Relaxed structures: P-3m1 La2O3(0001) on P21/c Ba3P14(011)

8 cells of La2O3(0001) on 1 of Ba3P14(011), with [1-100] along [100]; the film is strained by +4.4% and −3.8% in the plane and +0.1% along its normal. The learned potential PET-MAD placed the film on the substrate, for up to three pairs of terminations. DFT then relaxed up to 6 Å on each side of the interface, with the rest of the substrate held and the rest of the film rigid, and the same atoms of each slab alone.

The interface (18 Ba, 48 La, 72 O and 84 P atoms), relaxed in r2SCAN+rVV10:
222
Lattice="6.5364 0 0 -0.0787 16.3874 0 0 0 57.6" pbc="T T F"
P 4.071 11.385 7.058
P 2.618 12.715 7.865
Ba 1.802 9.456 8.528
P 5.427 11.335 8.768
P 5.768 13.468 9.152
P 3.735 14.065 9.256
P 0.5 6.123 9.595
P 2.545 6.594 10.093
P 2.622 12.314 10.15
P 4.075 10.745 10.409
P 5.818 7.809 10.497
Ba 1.182 15.764 10.532
P 5.298 1.695 10.971
P 0.719 9.046 11.531
P 6.01 5.808 11.559
Ba 3.244 4.07 12.075
P 2.201 7.535 12.057
Ba 6.396 12.137 12.123
P 4.102 0.326 12.198
P 0.238 2.201 12.457
P 5.551 15.292 12.837
P 0.911 6.112 13.13
P 0.51 0.304 13.704
Ba 5.051 8.326 13.868
P 3.471 12.188 13.869
P 2.025 13.774 13.922
P 3.746 1.392 14.087
P 5.771 1.986 14.495
P 2.464 10.351 14.627
P 3.962 5.451 14.975
P 0.439 10.898 15.095
P 0.8 13.013 15.575
Ba 4.478 15.013 15.829
P 2.562 6.705 16.037
P 3.739 11.548 16.049
Ba 1.822 3.24 16.257
P 5.5 5.24 16.51
P 5.862 7.355 16.99
P 2.339 12.802 17.111
P 3.837 7.902 17.459
P 0.529 16.267 17.59
P 2.633 0.473 17.998
P 4.275 4.479 18.164
P 2.829 6.065 18.217
Ba 1.25 9.927 18.217
P 5.869 1.562 18.381
P 5.333 12.089 18.924
P 0.733 2.911 19.319
P 6.058 16.008 19.561
P 2.271 1.482 19.919
Ba 6.458 6.084 20.002
Ba 3.15 14.278 20.002
P 4.108 10.687 20.084
P 0.243 12.548 20.442
P 5.646 9.258 20.684
P 1.046 0.08 21.079
P 0.51 10.607 21.622
Ba 5.13 2.242 21.786
P 3.55 6.104 21.786
P 2.104 7.689 21.839
P 3.746 11.695 22.005
P 5.771 12.289 22.413
P 2.543 4.266 22.544
P 3.962 15.754 22.892
P 0.517 4.813 23.013
P 0.879 6.929 23.493
Ba 4.557 8.928 23.746
P 2.64 0.621 23.954
P 3.818 5.464 23.966
Ba 1.822 13.543 24.174
P 5.5 15.543 24.428
P 5.94 1.271 24.908
P 2.417 6.717 25.028
P 3.915 1.818 25.376
P 0.608 10.183 25.508
P 2.633 10.776 25.916
Ba 1.328 3.843 26.135
P 4.275 14.782 26.081
P 2.829 16.368 26.134
P 5.88 11.88 26.282
P 5.515 6.049 26.883
P 0.73 13.288 27.156
P 6.172 9.968 27.547
P 2.278 11.878 27.784
Ba 6.424 0.061 27.88
Ba 3.178 8.098 27.921
P 4.223 4.682 28.034
P 0.445 6.399 28.417
P 5.708 3.176 28.616
P 1.122 10.487 29.021
P 2.534 1.011 29.412
Ba 5.121 12.65 29.46
P 0.642 4.419 29.575
P 3.946 5.729 29.959
P 3.732 15.776 29.961
P 6.005 6.187 30.413
P 0.961 0.664 30.904
P 2.51 14.149 30.932
P 0.498 14.875 30.904
Ba 4.406 2.932 31.728
P 3.61 15.659 32.223
P 2.196 0.748 32.628
O 5.677 1.78 33.773
O 2.862 3.622 33.898
O 2.61 11.582 33.909
O 5.907 5.475 34.012
O 5.873 9.517 33.999
O 2.627 7.546 34.157
La 0.15 15.838 34.547
La 0.368 7.533 34.627
O 5.81 13.67 34.589
La 0.531 3.521 34.667
La 3.652 9.597 34.686
La 3.714 5.575 34.788
La 0.386 11.525 34.755
La 3.493 13.476 34.858
La 3.731 1.57 35.09
O 2.312 15.573 35.34
O 1.54 1.956 36.204
O 1.564 9.61 36.234
O 4.744 11.366 36.191
O 5.077 16.261 36.18
O 4.909 3.452 36.286
O 1.615 5.428 36.258
O 4.942 7.5 36.255
O 1.607 12.945 36.308
La 6.17 13.609 37.732
La 2.842 15.729 37.729
La 6.168 1.436 37.8
La 2.798 3.507 37.836
La 6.1 5.484 37.783
La 2.808 7.521 37.78
La 6.058 9.529 37.784
La 2.783 11.525 37.807
O 3.878 13.687 38.248
O 3.828 1.409 38.381
O 3.838 5.523 38.445
O 0.572 7.517 38.448
O 0.586 15.685 38.377
O 0.561 3.492 38.532
O 3.816 9.492 38.476
O 0.468 11.583 38.511
O 6.159 1.372 40.24
O 2.881 3.421 40.24
O 6.14 5.469 40.24
O 2.862 7.517 40.24
O 6.12 9.566 40.24
O 2.842 11.614 40.24
O 6.1 13.663 40.24
O 2.822 15.711 40.24
La 3.888 1.377 40.892
La 0.61 3.426 40.892
La 3.868 5.474 40.892
La 0.59 7.522 40.892
La 3.849 9.571 40.892
La 0.571 11.619 40.892
La 3.829 13.668 40.892
La 0.551 15.716 40.892
O 1.773 1.371 42.391
O 5.032 3.419 42.391
O 1.754 5.467 42.391
O 5.012 7.516 42.391
O 1.734 9.564 42.391
O 4.992 11.613 42.391
O 1.714 13.661 42.391
O 4.973 15.709 42.391
La 6.197 1.37 43.891
La 2.919 3.418 43.891
La 6.177 5.467 43.891
La 2.899 7.515 43.891
La 6.157 9.564 43.891
La 2.879 11.612 43.891
La 6.138 13.66 43.891
La 2.86 15.709 43.891
O 3.924 1.374 44.544
O 0.646 3.422 44.544
O 3.904 5.471 44.544
O 0.626 7.519 44.544
O 3.884 9.567 44.544
O 0.606 11.616 44.544
O 3.865 13.664 44.544
O 0.587 15.713 44.544
O 6.227 1.37 46.306
O 2.949 3.418 46.306
O 6.208 5.467 46.306
O 2.93 7.515 46.306
O 6.188 9.563 46.306
O 2.91 11.612 46.306
O 6.168 13.66 46.306
O 2.89 15.709 46.306
La 3.955 1.372 46.974
La 0.677 3.421 46.974
La 3.935 5.469 46.974
La 0.657 7.518 46.974
La 3.915 9.566 46.974
La 0.637 11.614 46.974
La 3.896 13.663 46.974
La 0.618 15.711 46.974
O 1.9 1.371 48.473
O 5.158 3.42 48.473
O 1.88 5.468 48.473
O 5.138 7.516 48.473
O 1.86 9.565 48.473
O 5.119 11.613 48.473
O 1.841 13.662 48.473
O 5.099 15.71 48.473
La 6.48 1.349 50.038
La 3.202 3.397 50.038
La 6.461 5.446 50.038
La 3.183 7.494 50.038
La 6.441 9.542 50.038
La 3.163 11.591 50.038
La 6.421 13.639 50.038
La 3.143 15.688 50.038
O 4.211 1.353 50.647
O 0.933 3.402 50.647
O 4.191 5.45 50.647
O 0.913 7.498 50.647
O 4.172 9.547 50.647
O 0.894 11.595 50.647
O 4.152 13.644 50.647
O 0.874 15.692 50.647

The strained slab of P-3m1 La2O3(0001) alone (48 La and 72 O atoms), relaxed in r2SCAN+rVV10:
120
Lattice="6.5364 0 0 -0.0787 16.3874 0 0 0 30.24" pbc="T T F"
O 2.623 3.435 6.933
O 2.585 11.629 6.934
O 5.899 1.382 6.978
O 5.886 5.484 7.038
O 5.861 9.577 6.974
O 5.848 13.676 7.033
O 2.611 7.529 7.094
O 2.571 15.723 7.095
La 3.647 1.433 7.603
La 0.386 3.419 7.614
La 3.619 5.447 7.6
La 0.324 7.55 7.584
La 3.612 9.626 7.604
La 0.348 11.613 7.613
La 3.582 13.641 7.6
La 0.284 15.74 7.584
O 1.622 1.483 9.111
O 4.855 3.387 9.089
O 1.653 5.374 9.15
O 1.582 9.674 9.111
O 4.814 11.581 9.086
O 1.613 13.569 9.149
O 4.949 7.552 9.175
O 4.91 15.732 9.175
La 6.111 1.362 10.626
La 2.818 3.42 10.626
La 6.108 5.476 10.622
La 2.842 7.509 10.618
La 6.071 9.555 10.626
La 2.777 11.614 10.626
La 6.068 13.671 10.622
La 2.803 15.701 10.618
O 3.845 1.361 11.276
O 0.551 3.425 11.289
O 3.845 5.479 11.274
O 0.584 7.516 11.271
O 3.805 9.557 11.278
O 0.511 11.619 11.288
O 3.805 13.672 11.275
O 0.545 15.711 11.271
O 6.161 1.367 13.063
O 2.883 3.416 13.063
O 6.141 5.464 13.063
O 2.863 7.513 13.063
O 6.122 9.561 13.063
O 2.844 11.61 13.063
O 6.102 13.658 13.063
O 2.824 15.706 13.063
La 3.89 1.373 13.715
La 0.612 3.421 13.715
La 3.87 5.469 13.715
La 0.592 7.518 13.715
La 3.85 9.566 13.715
La 0.572 11.615 13.715
La 3.83 13.663 13.715
La 0.552 15.711 13.715
O 1.775 1.366 15.214
O 5.033 3.414 15.214
O 1.755 5.463 15.214
O 5.014 7.511 15.214
O 1.736 9.559 15.214
O 4.994 11.608 15.214
O 1.716 13.656 15.214
O 4.974 15.705 15.214
La 6.198 1.365 16.714
La 2.92 3.414 16.714
La 6.179 5.462 16.714
La 2.901 7.511 16.714
La 6.159 9.559 16.714
La 2.881 11.607 16.714
La 6.139 13.656 16.714
La 2.861 15.704 16.714
O 3.925 1.369 17.367
O 0.647 3.417 17.367
O 3.906 5.466 17.367
O 0.628 7.514 17.367
O 3.886 9.563 17.367
O 0.608 11.611 17.367
O 3.866 13.659 17.367
O 0.588 15.708 17.367
O 6.229 1.365 19.129
O 2.951 3.413 19.129
O 6.209 5.462 19.129
O 2.931 7.51 19.129
O 6.19 9.559 19.129
O 2.912 11.607 19.129
O 6.17 13.656 19.129
O 2.892 15.704 19.129
La 3.956 1.368 19.797
La 0.678 3.416 19.797
La 3.937 5.464 19.797
La 0.659 7.513 19.797
La 3.917 9.561 19.797
La 0.639 11.61 19.797
La 3.897 13.658 19.797
La 0.619 15.707 19.797
O 1.901 1.367 21.296
O 5.16 3.415 21.296
O 1.882 5.463 21.296
O 5.14 7.512 21.296
O 1.862 9.56 21.296
O 5.12 11.609 21.296
O 1.842 13.657 21.296
O 5.101 15.706 21.296
La 6.482 1.344 22.861
La 3.204 3.392 22.861
La 6.462 5.441 22.861
La 3.184 7.489 22.861
La 6.443 9.538 22.861
La 3.164 11.586 22.861
La 6.423 13.634 22.861
La 3.145 15.683 22.861
O 4.213 1.349 23.47
O 0.935 3.397 23.47
O 4.193 5.445 23.47
O 0.915 7.494 23.47
O 4.173 9.542 23.47
O 0.895 11.591 23.47
O 4.154 13.639 23.47
O 0.876 15.688 23.47
